Relaxed structures from a DFT study of gaseous MoMeCl5; name: pentachloro(methyl)molybdenum

They can include metastable forms and fragments. An ion may have rearranged or come apart. Learned potentials proposed many of the starting structures.

The neutral form of MoMeCl5 (1 C, 5 Cl, 3 H and 1 Mo atoms, singlet), relaxed in ωB97X-D3(BJ):
10
pbc="F F F"
Mo -0.375 -0.418 -0.569
C 0.528 0.72 1.006
H 0.972 1.648 0.672
H 1.187 0.142 1.639
H -0.456 0.886 1.482
Cl -0.742 1.652 -1.355
Cl -2.639 -0.65 -0.457
Cl 1.964 -0.355 -0.972
Cl -0.194 -1.61 -2.45
Cl -0.244 -2.014 1.003

The cation of MoMeCl5 (1 C, 5 Cl, 3 H and 1 Mo atoms, charge +1, doublet), relaxed in ωB97X-D3(BJ):
10
pbc="F F F"
Mo -1.109 -0.67 -0.951
C 1.347 0.85 1.197
H 0.859 1.782 0.925
H 2.389 1.008 1.46
H 0.815 0.318 1.982
Cl -1.203 1.485 -1.255
Cl -3.14 -1.123 -1.609
Cl 1.366 -0.203 -0.261
Cl -0.078 -1.824 -2.491
Cl -1.246 -1.624 1.004

The anion of MoMeCl5 (1 C, 5 Cl, 3 H and 1 Mo atoms, charge -1, doublet), relaxed in ωB97X-D3(BJ):
10
pbc="F F F"
Mo -0.352 -0.423 -0.588
C 0.473 0.712 1.014
H 0.926 1.636 0.675
H 1.141 0.129 1.636
H -0.479 0.908 1.534
Cl -0.741 1.689 -1.45
Cl -2.657 -0.558 -0.267
Cl 2.065 -0.333 -1.001
Cl -0.193 -1.63 -2.521
Cl -0.183 -2.129 0.967
